Relaxed crystal structures

Mn8Al (Fmmm), relaxed in r2SCAN:
{"group": "Fmmm", "cell": {"a": 3.918, "b": 11.253, "c": 11.632}, "sites": [["Mn", "8h", 0, 0.3321, 0], ["Mn", "8i", 0, 0, 0.3345], ["Mn", "16m", 0, 0.1661, 0.1669], ["Al", "4a", 0, 0, 0]]}
